Relaxed structures from a DFT study of an adlayer of dmap on Ni(111)

They can include metastable forms and reference structures, such as a clean host or a free molecule. Learned potentials proposed many of the starting structures, and made any amorphous part.

A slab (C5H12NNi100O, net moment 64.5 μB), relaxed in rev-vdW-DF2 with the first 50 atoms held:
119
Lattice="12.3637 0 0 -6.1818 10.7072 0 0 0 27.5" pbc="T T F"
Ni 0 0 6
Ni 2.473 0 6
Ni 4.946 0 6
Ni 7.418 0 6
Ni 9.891 0 6
Ni -1.236 2.141 6
Ni 1.236 2.141 6
Ni 3.709 2.141 6
Ni 6.182 2.141 6
Ni 8.655 2.141 6
Ni -2.473 4.283 6
Ni 0 4.283 6
Ni 2.473 4.283 6
Ni 4.946 4.283 6
Ni 7.418 4.283 6
Ni -3.709 6.424 6
Ni -1.236 6.424 6
Ni 1.236 6.424 6
Ni 3.709 6.424 6
Ni 6.182 6.424 6
Ni -4.946 8.566 6
Ni -2.473 8.566 6
Ni 0 8.566 6
Ni 2.473 8.566 6
Ni 4.946 8.566 6
Ni 0 1.428 8.019
Ni 2.473 1.428 8.019
Ni 4.946 1.428 8.019
Ni 7.418 1.428 8.019
Ni 9.891 1.428 8.019
Ni -1.236 3.569 8.019
Ni 1.236 3.569 8.019
Ni 3.709 3.569 8.019
Ni 6.182 3.569 8.019
Ni 8.655 3.569 8.019
Ni -2.473 5.71 8.019
Ni 0 5.71 8.019
Ni 2.473 5.71 8.019
Ni 4.946 5.71 8.019
Ni 7.418 5.71 8.019
Ni -3.709 7.852 8.019
Ni -1.236 7.852 8.019
Ni 1.236 7.852 8.019
Ni 3.709 7.852 8.019
Ni 6.182 7.852 8.019
Ni -4.946 9.993 8.019
Ni -2.473 9.993 8.019
Ni 0 9.993 8.019
Ni 2.473 9.993 8.019
Ni 4.946 9.993 8.019
Ni 1.246 0.706 10.043
Ni 6.171 0.704 10.047
Ni 8.655 0.716 10.028
Ni 11.128 0.716 10.028
Ni 0.003 2.855 10.025
Ni 7.417 2.854 10.024
Ni 9.893 2.857 10.029
Ni -1.238 4.998 10.028
Ni 1.237 4.992 10.026
Ni 3.711 4.995 10.024
Ni 6.184 4.992 10.026
Ni 8.658 4.998 10.028
Ni -0.001 7.135 10.027
Ni 2.473 7.137 10.034
Ni 4.948 7.137 10.034
Ni 7.421 7.134 10.028
Ni -3.704 9.279 10.031
Ni -1.239 9.281 10.035
Ni 1.239 9.28 10.028
Ni 3.71 9.28 10.032
Ni 6.182 9.28 10.028
Ni 3.709 0.724 10.06
Ni 2.491 2.841 10.07
Ni 4.928 2.843 10.069
Ni -2.471 7.157 10.064
Ni 2.398 0.023 12.04
Ni 7.443 0.001 12.023
Ni 9.888 0.002 12.032
Ni 12.334 0.002 12.024
Ni 8.662 2.147 12.029
Ni 11.118 2.147 12.031
Ni 1.203 2.154 12.011
Ni 6.213 2.158 12.008
Ni -0.006 4.285 12.027
Ni 2.464 4.305 12.009
Ni 4.952 4.307 12.012
Ni 7.421 4.287 12.028
Ni 9.889 4.281 12.031
Ni -1.23 6.408 12.031
Ni 1.238 6.42 12.032
Ni 3.708 6.43 12.03
Ni 6.175 6.419 12.035
Ni 8.645 6.409 12.032
Ni 0.041 8.541 12.009
Ni 7.373 8.54 12.007
Ni 2.48 8.566 12.034
Ni 4.934 8.565 12.034
Ni 5.009 0.029 12.055
Ni -2.473 8.506 12.094
Ni 3.71 2.183 12.279
O -2.48 10.055 13.327
N 3.731 2.113 14.442
H 3.495 4.22 14.536
H 1.992 0.948 14.627
H 5.714 1.338 14.573
H 5.584 3.111 14.63
H 1.968 3.29 14.598
C -2.555 10.27 14.748
C 3.014 3.316 14.937
C 3.023 0.935 15.021
C 5.117 2.174 14.964
H -4.431 9.214 14.982
H -1.521 10.208 15.133
H -2.977 8.194 15.15
C -3.404 9.18 15.382
H 3.042 3.347 16.044
H 2.976 1.069 16.121
H 5.111 2.142 16.072
H -3.442 9.3 16.475

A slab (C5H12NNi100O, net moment 64.5 μB), relaxed in rev-vdW-DF2 with the first 50 atoms held:
119
Lattice="12.3637 0 0 -6.1818 10.7072 0 0 0 27.5" pbc="T T F"
Ni 0 0 6
Ni 2.473 0 6
Ni 4.946 0 6
Ni 7.418 0 6
Ni 9.891 0 6
Ni -1.236 2.141 6
Ni 1.236 2.141 6
Ni 3.709 2.141 6
Ni 6.182 2.141 6
Ni 8.655 2.141 6
Ni -2.473 4.283 6
Ni 0 4.283 6
Ni 2.473 4.283 6
Ni 4.946 4.283 6
Ni 7.418 4.283 6
Ni -3.709 6.424 6
Ni -1.236 6.424 6
Ni 1.236 6.424 6
Ni 3.709 6.424 6
Ni 6.182 6.424 6
Ni -4.946 8.566 6
Ni -2.473 8.566 6
Ni 0 8.566 6
Ni 2.473 8.566 6
Ni 4.946 8.566 6
Ni 0 1.428 8.019
Ni 2.473 1.428 8.019
Ni 4.946 1.428 8.019
Ni 7.418 1.428 8.019
Ni 9.891 1.428 8.019
Ni -1.236 3.569 8.019
Ni 1.236 3.569 8.019
Ni 3.709 3.569 8.019
Ni 6.182 3.569 8.019
Ni 8.655 3.569 8.019
Ni -2.473 5.71 8.019
Ni 0 5.71 8.019
Ni 2.473 5.71 8.019
Ni 4.946 5.71 8.019
Ni 7.418 5.71 8.019
Ni -3.709 7.852 8.019
Ni -1.236 7.852 8.019
Ni 1.236 7.852 8.019
Ni 3.709 7.852 8.019
Ni 6.182 7.852 8.019
Ni -4.946 9.993 8.019
Ni -2.473 9.993 8.019
Ni 0 9.993 8.019
Ni 2.473 9.993 8.019
Ni 4.946 9.993 8.019
Ni 1.238 0.711 10.028
Ni 3.707 0.712 10.027
Ni 6.184 0.714 10.027
Ni 8.658 0.712 10.028
Ni 11.131 0.713 10.029
Ni 0.002 2.857 10.025
Ni 2.47 2.856 10.025
Ni 4.946 2.854 10.034
Ni 7.421 2.854 10.032
Ni 9.894 2.854 10.029
Ni -1.237 5.009 10.045
Ni 3.709 4.997 10.024
Ni 6.184 4.998 10.034
Ni 8.656 4.995 10.029
Ni -2.47 7.141 10.032
Ni 4.944 7.141 10.025
Ni 7.418 7.141 10.028
Ni -1.236 9.274 10.033
Ni 1.224 9.273 10.046
Ni 3.709 9.278 10.024
Ni 6.186 9.281 10.028
Ni 1.235 5.018 10.068
Ni 0.011 7.132 10.062
Ni 2.454 7.128 10.068
Ni -3.693 9.271 10.062
Ni 2.46 0.018 12.031
Ni 7.429 0.025 12.024
Ni 9.897 0.008 12.03
Ni 12.359 0.004 12.031
Ni 4.943 0.052 12.007
Ni 1.232 2.14 12.026
Ni 3.704 2.149 12.032
Ni 8.653 2.142 12.033
Ni 11.125 2.134 12.031
Ni 6.183 2.152 12.034
Ni -0.009 4.25 12.011
Ni 2.487 4.268 12.007
Ni 4.948 4.282 12.03
Ni 7.41 4.277 12.035
Ni 9.875 4.26 12.027
Ni -1.254 6.351 12.044
Ni 3.732 6.422 12.01
Ni 6.172 6.426 12.034
Ni 8.608 6.402 12.009
Ni 2.499 8.59 12.007
Ni 4.947 8.57 12.026
Ni 7.398 8.569 12.031
Ni -2.529 8.601 12.09
Ni 0.057 8.613 12.054
Ni 1.273 6.405 12.28
O -1.193 7.818 13.321
N 1.246 6.433 14.444
H 2.848 5.04 14.506
H 1.807 8.487 14.54
H 1.218 4.308 14.576
H -0.638 5.584 14.698
H 3.147 7.328 14.658
C -1.046 7.675 14.742
C 1.835 5.151 14.918
H 0.121 9.519 14.884
C -0.118 6.492 15.045
C 2.11 7.522 14.963
H -2.03 7.342 15.125
H -1.607 9.692 15.23
C -0.738 9.031 15.364
H 1.888 5.144 16.024
H -0.015 6.425 16.148
H 2.054 7.563 16.068
H -0.54 8.928 16.442

A slab (C5H12NNi100O, net moment 64.4 μB), relaxed in rev-vdW-DF2 with the first 50 atoms held:
119
Lattice="12.3637 0 0 -6.1818 10.7072 0 0 0 27.5" pbc="T T F"
Ni 0 0 6
Ni 2.473 0 6
Ni 4.946 0 6
Ni 7.418 0 6
Ni 9.891 0 6
Ni -1.236 2.141 6
Ni 1.236 2.141 6
Ni 3.709 2.141 6
Ni 6.182 2.141 6
Ni 8.655 2.141 6
Ni -2.473 4.283 6
Ni 0 4.283 6
Ni 2.473 4.283 6
Ni 4.946 4.283 6
Ni 7.418 4.283 6
Ni -3.709 6.424 6
Ni -1.236 6.424 6
Ni 1.236 6.424 6
Ni 3.709 6.424 6
Ni 6.182 6.424 6
Ni -4.946 8.566 6
Ni -2.473 8.566 6
Ni 0 8.566 6
Ni 2.473 8.566 6
Ni 4.946 8.566 6
Ni 0 1.428 8.019
Ni 2.473 1.428 8.019
Ni 4.946 1.428 8.019
Ni 7.418 1.428 8.019
Ni 9.891 1.428 8.019
Ni -1.236 3.569 8.019
Ni 1.236 3.569 8.019
Ni 3.709 3.569 8.019
Ni 6.182 3.569 8.019
Ni 8.655 3.569 8.019
Ni -2.473 5.71 8.019
Ni 0 5.71 8.019
Ni 2.473 5.71 8.019
Ni 4.946 5.71 8.019
Ni 7.418 5.71 8.019
Ni -3.709 7.852 8.019
Ni -1.236 7.852 8.019
Ni 1.236 7.852 8.019
Ni 3.709 7.852 8.019
Ni 6.182 7.852 8.019
Ni -4.946 9.993 8.019
Ni -2.473 9.993 8.019
Ni 0 9.993 8.019
Ni 2.473 9.993 8.019
Ni 4.946 9.993 8.019
Ni 1.23 0.717 10.018
Ni 8.647 0.715 10.03
Ni 11.122 0.714 10.028
Ni -0.005 2.853 10.03
Ni 2.472 2.852 10.03
Ni 4.948 2.853 10.026
Ni 7.415 2.854 10.033
Ni 9.883 2.856 10.032
Ni -1.238 4.987 10.026
Ni 1.237 4.993 10.033
Ni 3.711 4.996 10.035
Ni 6.186 4.996 10.033
Ni -2.472 7.13 10.018
Ni 0.003 7.136 10.02
Ni 2.476 7.138 10.031
Ni 4.949 7.14 10.033
Ni -3.71 9.279 10.012
Ni 1.242 9.283 10.022
Ni 3.714 9.281 10.03
Ni 3.725 0.703 10.056
Ni 6.157 0.697 10.082
Ni 8.654 5.019 10.074
Ni 7.426 7.142 10.05
Ni -1.236 9.286 10.055
Ni 6.197 9.272 10.061
Ni 9.876 0.004 12.033
Ni 12.334 0.025 12.027
Ni 2.434 0.055 11.977
Ni 6.175 2.143 12.028
Ni 8.644 2.137 12.034
Ni 11.116 2.146 12.032
Ni 1.223 2.156 12.029
Ni 3.704 2.16 12.013
Ni 0.002 4.275 12.033
Ni 2.471 4.284 12.035
Ni 4.94 4.281 12.033
Ni 7.408 4.273 12.041
Ni 9.894 4.268 12.037
Ni -1.195 6.39 12
Ni 1.248 6.418 12.032
Ni 3.704 6.424 12.035
Ni 6.149 6.407 12.02
Ni -2.418 8.563 11.973
Ni 0.034 8.551 11.994
Ni 2.479 8.565 12.029
Ni 4.931 8.57 12.032
Ni 1.237 10.705 12.028
Ni 8.661 6.385 12.124
Ni 7.372 8.614 12.092
Ni -1.278 10.672 12.281
O -3.601 8.022 13.363
N -1.614 10.373 14.409
H -3.729 10.484 14.358
H -0.542 8.536 14.522
H 3.896 1.675 14.607
H 5.67 1.463 14.66
C -3.33 8.393 14.73
H 0.434 10.003 14.763
C -2.956 9.875 14.869
C 4.71 1.034 14.977
C -0.535 9.535 14.981
H -2.499 7.749 15.068
H 6.959 8.756 15.236
H 7.478 7.058 15.386
C -4.579 8.099 15.552
H -3.022 10.104 15.952
H 4.67 0.992 16.083
H -0.66 9.441 16.078
H -4.391 8.246 16.625

A slab (C10H24N2Ni100O2, net moment 64.4 μB), relaxed in rev-vdW-DF2 with the first 50 atoms held:
138
Lattice="12.3637 0 0 -6.1818 10.7072 0 0 0 27.5" pbc="T T F"
Ni 0 0 6
Ni 2.473 0 6
Ni 4.946 0 6
Ni 7.418 0 6
Ni 9.891 0 6
Ni -1.236 2.141 6
Ni 1.236 2.141 6
Ni 3.709 2.141 6
Ni 6.182 2.141 6
Ni 8.655 2.141 6
Ni -2.473 4.283 6
Ni 0 4.283 6
Ni 2.473 4.283 6
Ni 4.946 4.283 6
Ni 7.418 4.283 6
Ni -3.709 6.424 6
Ni -1.236 6.424 6
Ni 1.236 6.424 6
Ni 3.709 6.424 6
Ni 6.182 6.424 6
Ni -4.946 8.566 6
Ni -2.473 8.566 6
Ni 0 8.566 6
Ni 2.473 8.566 6
Ni 4.946 8.566 6
Ni 0 1.428 8.019
Ni 2.473 1.428 8.019
Ni 4.946 1.428 8.019
Ni 7.418 1.428 8.019
Ni 9.891 1.428 8.019
Ni -1.236 3.569 8.019
Ni 1.236 3.569 8.019
Ni 3.709 3.569 8.019
Ni 6.182 3.569 8.019
Ni 8.655 3.569 8.019
Ni -2.473 5.71 8.019
Ni 0 5.71 8.019
Ni 2.473 5.71 8.019
Ni 4.946 5.71 8.019
Ni 7.418 5.71 8.019
Ni -3.709 7.852 8.019
Ni -1.236 7.852 8.019
Ni 1.236 7.852 8.019
Ni 3.709 7.852 8.019
Ni 6.182 7.852 8.019
Ni -4.946 9.993 8.019
Ni -2.473 9.993 8.019
Ni 0 9.993 8.019
Ni 2.473 9.993 8.019
Ni 4.946 9.993 8.019
Ni 1.242 0.713 10.016
Ni 8.65 0.714 10.025
Ni 11.13 0.717 10.015
Ni 2.477 2.849 10.019
Ni 7.418 2.849 10.025
Ni 0 2.856 10.028
Ni -1.236 4.993 10.026
Ni 1.234 4.995 10.021
Ni 3.711 4.994 10.025
Ni 6.176 4.999 10.033
Ni 8.661 4.997 10.02
Ni -2.47 7.14 10.02
Ni -0.001 7.14 10.016
Ni 2.48 7.127 10.035
Ni 7.406 7.126 10.049
Ni -3.709 9.279 10.014
Ni 1.239 9.296 10.038
Ni 3.733 0.707 10.062
Ni 6.171 0.712 10.052
Ni 9.874 2.845 10.064
Ni 4.957 2.872 10.074
Ni 4.945 7.148 10.059
Ni -1.235 9.302 10.06
Ni 3.724 9.265 10.056
Ni 6.164 9.269 10.065
Ni 0.014 0.025 12.009
Ni 2.455 -0.001 12.002
Ni 9.926 0.004 11.977
Ni 1.228 2.138 12.031
Ni 3.674 2.144 12.013
Ni -1.218 2.15 12.029
Ni 6.135 2.171 12.038
Ni -2.455 4.298 12.034
Ni -0.009 4.283 12.033
Ni 2.421 4.259 12.004
Ni 7.459 4.308 11.983
Ni -3.684 6.431 12.028
Ni -1.239 6.42 12.028
Ni 1.208 6.413 12.019
Ni 3.635 6.444 12.033
Ni -2.482 8.549 12.007
Ni -0.006 8.53 12.001
Ni -4.919 8.579 12.003
Ni 2.452 8.554 11.998
Ni 8.711 2.169 12.092
Ni 4.926 4.249 12.094
Ni 6.24 6.461 12.066
Ni 1.24 10.639 12.051
Ni 4.954 8.604 12.258
Ni -1.268 10.674 12.261
O 7.367 1.395 13.349
O 4.919 5.79 13.357
N 4.95 8.563 14.449
H 3.216 9.771 14.531
N -1.171 10.668 14.461
H 4.758 10.674 14.515
H 3.076 0.82 14.606
H 5.086 2.046 14.596
H 3.188 7.437 14.595
H 6.912 7.753 14.608
H -1.029 8.571 14.639
H 0.536 9.403 14.565
H 6.81 9.528 14.64
H -3.068 9.742 14.55
C 7.12 1.391 14.759
C 4.789 6.02 14.765
H 7.039 3.547 14.908
H 2.872 5.027 14.929
C 4.249 9.783 14.911
C 5.632 1.188 15.024
C 4.209 7.408 15.018
C 6.327 8.603 14.987
C -0.482 9.464 14.973
C -2.567 10.633 14.954
H 8.66 2.854 15.149
H 7.706 0.559 15.193
H 4.277 3.965 15.185
H 5.803 5.935 15.201
C 7.592 2.707 15.362
C 3.876 4.968 15.38
H 4.238 9.824 16.02
H 5.482 1.185 16.125
H 4.137 7.546 16.118
H 6.309 8.586 16.096
H -0.446 9.482 16.082
H -2.581 10.598 16.063
H 7.438 2.719 16.452
H 3.792 5.11 16.469

A slab (C10H24N2Ni100O2, net moment 64.5 μB), relaxed in rev-vdW-DF2 with the first 50 atoms held:
138
Lattice="12.3637 0 0 -6.1818 10.7072 0 0 0 27.5" pbc="T T F"
Ni 0 0 6
Ni 2.473 0 6
Ni 4.946 0 6
Ni 7.418 0 6
Ni 9.891 0 6
Ni -1.236 2.141 6
Ni 1.236 2.141 6
Ni 3.709 2.141 6
Ni 6.182 2.141 6
Ni 8.655 2.141 6
Ni -2.473 4.283 6
Ni 0 4.283 6
Ni 2.473 4.283 6
Ni 4.946 4.283 6
Ni 7.418 4.283 6
Ni -3.709 6.424 6
Ni -1.236 6.424 6
Ni 1.236 6.424 6
Ni 3.709 6.424 6
Ni 6.182 6.424 6
Ni -4.946 8.566 6
Ni -2.473 8.566 6
Ni 0 8.566 6
Ni 2.473 8.566 6
Ni 4.946 8.566 6
Ni 0 1.428 8.019
Ni 2.473 1.428 8.019
Ni 4.946 1.428 8.019
Ni 7.418 1.428 8.019
Ni 9.891 1.428 8.019
Ni -1.236 3.569 8.019
Ni 1.236 3.569 8.019
Ni 3.709 3.569 8.019
Ni 6.182 3.569 8.019
Ni 8.655 3.569 8.019
Ni -2.473 5.71 8.019
Ni 0 5.71 8.019
Ni 2.473 5.71 8.019
Ni 4.946 5.71 8.019
Ni 7.418 5.71 8.019
Ni -3.709 7.852 8.019
Ni -1.236 7.852 8.019
Ni 1.236 7.852 8.019
Ni 3.709 7.852 8.019
Ni 6.182 7.852 8.019
Ni -4.946 9.993 8.019
Ni -2.473 9.993 8.019
Ni 0 9.993 8.019
Ni 2.473 9.993 8.019
Ni 4.946 9.993 8.019
Ni 3.708 0.708 10.024
Ni 6.17 0.71 10.034
Ni 8.652 0.713 10.014
Ni 11.13 0.714 10.027
Ni 0.001 2.854 10.027
Ni 2.469 2.853 10.019
Ni 4.946 2.868 10.037
Ni 9.893 2.854 10.018
Ni -1.237 5.001 10.015
Ni 1.231 5.001 10.018
Ni 3.71 5 10.029
Ni 4.945 7.133 10.037
Ni 7.403 7.129 10.045
Ni -2.474 7.153 10.037
Ni -3.704 9.28 10.029
Ni 3.706 9.281 10.018
Ni 6.183 9.283 10.021
Ni 1.253 0.703 10.06
Ni 7.42 2.875 10.059
Ni 6.194 4.991 10.058
Ni 8.64 4.985 10.058
Ni 2.489 7.128 10.054
Ni 0.002 7.162 10.061
Ni -1.225 9.274 10.054
Ni 1.219 9.269 10.058
Ni 4.995 0.044 12.037
Ni 7.443 0.022 12.004
Ni 9.89 0.01 12.026
Ni 12.344 0.011 12.034
Ni -1.237 2.142 12.029
Ni 6.189 2.134 12.003
Ni 8.677 2.13 12.002
Ni 1.215 2.15 12.032
Ni 3.687 2.167 11.996
Ni 4.931 4.222 12.036
Ni -2.45 4.271 12.007
Ni -0.01 4.279 12.03
Ni 2.421 4.266 12.005
Ni -3.694 6.422 11.998
Ni -1.237 6.393 12.003
Ni 1.229 6.408 12.01
Ni 2.486 8.579 12.001
Ni 4.938 8.613 12.01
Ni 7.384 8.567 12.003
Ni 2.414 0.029 12.088
Ni 3.659 6.451 12.095
Ni 6.228 6.454 12.066
Ni -2.472 8.501 12.051
Ni 7.459 4.263 12.262
Ni 0.034 8.557 12.259
O -2.421 9.967 13.338
O 4.99 5.653 13.358
H 9.153 3.1 14.548
N 7.41 4.305 14.46
H 1.965 7.876 14.509
N -0.012 8.63 14.466
H 5.964 0.001 14.631
H 7.615 2.198 14.579
H 5.559 3.335 14.597
H 9.163 5.45 14.648
H 7.669 6.413 14.594
H -1.618 7.251 14.61
H 1.843 9.652 14.589
H 0.003 6.528 14.654
C 5.121 5.428 14.766
C -2.207 9.927 14.753
C 8.127 3.1 14.943
H 3.297 4.27 14.914
C 1.391 8.711 14.936
H 3.926 1.369 14.984
C 6.037 4.236 15.023
C 8.119 5.49 14.987
C -0.598 7.382 14.998
C -0.715 9.809 15.037
H -2.753 9.045 15.138
H 2.341 0.574 15.151
H 3.086 6.017 15.184
H 5.548 6.352 15.201
C 3.411 0.482 15.389
C 3.751 5.163 15.375
H 1.429 8.665 16.044
H 8.156 3.092 16.052
H 6.116 4.104 16.124
H 8.089 5.498 16.097
H -0.615 7.402 16.108
H -0.576 9.799 16.14
H 3.534 0.46 16.483
H 3.828 5.01 16.462

A slab (C10H24N2Ni100O2, net moment 64.4 μB), relaxed in rev-vdW-DF2 with the first 50 atoms held:
138
Lattice="12.3637 0 0 -6.1818 10.7072 0 0 0 27.5" pbc="T T F"
Ni 0 0 6
Ni 2.473 0 6
Ni 4.946 0 6
Ni 7.418 0 6
Ni 9.891 0 6
Ni -1.236 2.141 6
Ni 1.236 2.141 6
Ni 3.709 2.141 6
Ni 6.182 2.141 6
Ni 8.655 2.141 6
Ni -2.473 4.283 6
Ni 0 4.283 6
Ni 2.473 4.283 6
Ni 4.946 4.283 6
Ni 7.418 4.283 6
Ni -3.709 6.424 6
Ni -1.236 6.424 6
Ni 1.236 6.424 6
Ni 3.709 6.424 6
Ni 6.182 6.424 6
Ni -4.946 8.566 6
Ni -2.473 8.566 6
Ni 0 8.566 6
Ni 2.473 8.566 6
Ni 4.946 8.566 6
Ni 0 1.428 8.019
Ni 2.473 1.428 8.019
Ni 4.946 1.428 8.019
Ni 7.418 1.428 8.019
Ni 9.891 1.428 8.019
Ni -1.236 3.569 8.019
Ni 1.236 3.569 8.019
Ni 3.709 3.569 8.019
Ni 6.182 3.569 8.019
Ni 8.655 3.569 8.019
Ni -2.473 5.71 8.019
Ni 0 5.71 8.019
Ni 2.473 5.71 8.019
Ni 4.946 5.71 8.019
Ni 7.418 5.71 8.019
Ni -3.709 7.852 8.019
Ni -1.236 7.852 8.019
Ni 1.236 7.852 8.019
Ni 3.709 7.852 8.019
Ni 6.182 7.852 8.019
Ni -4.946 9.993 8.019
Ni -2.473 9.993 8.019
Ni 0 9.993 8.019
Ni 2.473 9.993 8.019
Ni 4.946 9.993 8.019
Ni 1.247 0.705 10.034
Ni 6.171 0.704 10.038
Ni 0.006 2.852 10.016
Ni 7.416 2.853 10.013
Ni 9.893 2.857 10.017
Ni -1.236 4.997 10.027
Ni 1.239 4.989 10.019
Ni 6.181 4.99 10.019
Ni 8.657 4.997 10.028
Ni -0.002 7.135 10.019
Ni 2.477 7.138 10.032
Ni 4.943 7.14 10.038
Ni 7.421 7.134 10.021
Ni -3.705 9.28 10.024
Ni -1.24 9.282 10.027
Ni 1.248 9.273 10.037
Ni 6.167 9.27 10.044
Ni 3.71 0.725 10.053
Ni 8.672 0.705 10.058
Ni 11.11 0.707 10.057
Ni 2.494 2.844 10.062
Ni 4.926 2.847 10.061
Ni 3.71 5.018 10.057
Ni -2.472 7.156 10.06
Ni 3.71 9.292 10.057
Ni 0.003 0.018 11.996
Ni 2.412 0.025 12.036
Ni 5.003 0.03 12.05
Ni 7.414 0.016 12.001
Ni -1.235 2.174 12.007
Ni 1.21 2.157 12.009
Ni 6.209 2.159 12
Ni 8.654 2.171 11.998
Ni -2.474 4.286 12.029
Ni -0.009 4.279 12.031
Ni 2.456 4.288 12.007
Ni 4.96 4.29 12.013
Ni 7.424 4.282 12.028
Ni -1.239 6.404 12.033
Ni 1.196 6.393 12.005
Ni 6.216 6.395 12.012
Ni 8.653 6.404 12.033
Ni 0.012 8.538 11.998
Ni 7.4 8.536 11.997
Ni 2.413 8.591 12.039
Ni 3.707 6.376 12.103
Ni -2.474 8.5 12.086
Ni 4.992 8.596 12.065
Ni 9.894 0.054 12.261
Ni 3.712 2.172 12.262
O -2.474 10.037 13.334
O 3.687 7.932 13.365
N 9.921 0.014 14.452
N 3.74 2.064 14.472
H 9.753 2.127 14.536
H 3.516 4.159 14.536
H 2.005 0.903 14.643
H 11.794 0.959 14.632
H 8.201 1.247 14.572
H 5.713 1.283 14.581
H 5.596 3.055 14.639
H 1.985 3.247 14.615
H 1.975 9.598 14.603
H 5.69 9.89 14.578
C 3.576 8.179 14.772
C -2.541 10.229 14.751
C 9.239 1.239 14.934
H 1.676 7.156 14.949
C 11.304 0.036 14.974
C 3.034 0.889 15.044
C 5.127 2.122 14.982
C 3.03 3.268 14.957
H -4.398 9.14 14.965
C 2.997 9.568 15.022
H -2.935 8.144 15.145
H -1.506 10.168 15.136
H 3.103 6.13 15.246
H 4.595 8.098 15.194
C 2.678 7.129 15.409
C -3.377 9.123 15.379
H 9.248 1.271 16.043
H 11.3 0.006 16.084
H 2.985 1.012 16.147
H 5.132 2.091 16.092
H 3.06 3.313 16.066
H 2.929 9.706 16.123
H 2.583 7.298 16.493
H -3.427 9.241 16.472

A slab (C10H24N2Ni100O2, net moment 64.4 μB), relaxed in rev-vdW-DF2 with the first 50 atoms held:
138
Lattice="12.3637 0 0 -6.1818 10.7072 0 0 0 27.5" pbc="T T F"
Ni 0 0 6
Ni 2.473 0 6
Ni 4.946 0 6
Ni 7.418 0 6
Ni 9.891 0 6
Ni -1.236 2.141 6
Ni 1.236 2.141 6
Ni 3.709 2.141 6
Ni 6.182 2.141 6
Ni 8.655 2.141 6
Ni -2.473 4.283 6
Ni 0 4.283 6
Ni 2.473 4.283 6
Ni 4.946 4.283 6
Ni 7.418 4.283 6
Ni -3.709 6.424 6
Ni -1.236 6.424 6
Ni 1.236 6.424 6
Ni 3.709 6.424 6
Ni 6.182 6.424 6
Ni -4.946 8.566 6
Ni -2.473 8.566 6
Ni 0 8.566 6
Ni 2.473 8.566 6
Ni 4.946 8.566 6
Ni 0 1.428 8.019
Ni 2.473 1.428 8.019
Ni 4.946 1.428 8.019
Ni 7.418 1.428 8.019
Ni 9.891 1.428 8.019
Ni -1.236 3.569 8.019
Ni 1.236 3.569 8.019
Ni 3.709 3.569 8.019
Ni 6.182 3.569 8.019
Ni 8.655 3.569 8.019
Ni -2.473 5.71 8.019
Ni 0 5.71 8.019
Ni 2.473 5.71 8.019
Ni 4.946 5.71 8.019
Ni 7.418 5.71 8.019
Ni -3.709 7.852 8.019
Ni -1.236 7.852 8.019
Ni 1.236 7.852 8.019
Ni 3.709 7.852 8.019
Ni 6.182 7.852 8.019
Ni -4.946 9.993 8.019
Ni -2.473 9.993 8.019
Ni 0 9.993 8.019
Ni 2.473 9.993 8.019
Ni 4.946 9.993 8.019
Ni 1.235 0.71 10.016
Ni 3.711 0.715 10.028
Ni 6.18 0.715 10.026
Ni 8.655 0.709 10.018
Ni 11.129 0.715 10.014
Ni 2.476 2.852 10.017
Ni 7.417 2.85 10.019
Ni 9.888 2.868 10.044
Ni 3.714 5.001 10.027
Ni 6.177 5.002 10.027
Ni 8.659 5.003 10.027
Ni -2.474 7.137 10.029
Ni -0.016 7.135 10.042
Ni 2.486 7.129 10.037
Ni -3.714 9.279 10.018
Ni -1.235 9.283 10.023
Ni 1.239 9.278 10.018
Ni -0.001 2.876 10.064
Ni 4.947 2.877 10.064
Ni -1.227 4.992 10.058
Ni 1.219 4.989 10.056
Ni 7.425 7.122 10.071
Ni 4.947 7.151 10.052
Ni 3.727 9.267 10.06
Ni 6.164 9.265 10.063
Ni 0.004 0.022 12.008
Ni 2.472 0.01 12.027
Ni 4.946 0.008 12.033
Ni 7.411 0.001 12.025
Ni 9.88 0.02 12.001
Ni 1.247 2.12 12.005
Ni 3.705 2.125 12.031
Ni 6.183 2.118 12.034
Ni 8.641 2.117 12.026
Ni 11.12 2.115 12.01
Ni 7.414 4.236 11.981
Ni 9.88 4.21 12.043
Ni 2.458 4.252 11.984
Ni 1.237 6.449 11.994
Ni 6.223 6.46 12.039
Ni -4.929 8.598 12.007
Ni -2.468 8.621 12.008
Ni 0 8.594 12.024
Ni 2.442 8.586 12.006
Ni 4.943 4.221 12.1
Ni -1.187 6.469 12.054
Ni 3.645 6.453 12.052
Ni 8.628 6.461 12.089
Ni 0.027 4.261 12.254
Ni 4.929 8.617 12.267
O 4.966 5.779 13.347
O -2.413 5.665 13.352
N -0.006 4.314 14.448
H 1.717 3.077 14.513
H 1.746 5.466 14.539
N 4.881 8.59 14.471
H 4.351 10.642 14.502
H 0.164 2.208 14.601
H -1.875 3.38 14.637
H 0.257 6.423 14.571
H 6.956 8.124 14.589
H 2.973 9.513 14.591
H 6.565 9.849 14.648
C 5.089 6.058 14.75
H 3.298 7.238 14.715
C -2.248 5.491 14.764
C 0.702 3.107 14.935
C 0.725 5.5 14.94
C 4.003 9.691 14.932
C -1.369 4.278 15.035
H 8.228 4.452 14.976
H 6.163 6.189 14.958
C 6.241 8.856 14.99
C 4.337 7.341 15.072
H 5.119 3.965 15.247
H -1.777 6.412 15.151
H 8.158 6.217 15.256
H 3.51 4.708 15.393
C 8.756 5.312 15.421
C 4.584 4.874 15.559
H 0.759 3.118 16.044
H 0.757 5.507 16.05
H 4.021 9.757 16.04
H -1.272 4.169 16.137
H 6.246 8.824 16.1
H 4.318 7.468 16.176
H 8.859 5.153 16.506
H 4.755 5.036 16.634
